Relaxed crystal structures

CoOs (P4/mmm), relaxed in r2SCAN:
{"group": "P4/mmm", "cell": {"a": 2.636, "c": 3.564}, "sites": [["Co", "1a", 0, 0, 0], ["Os", "1d", 0.5, 0.5, 0.5]]}
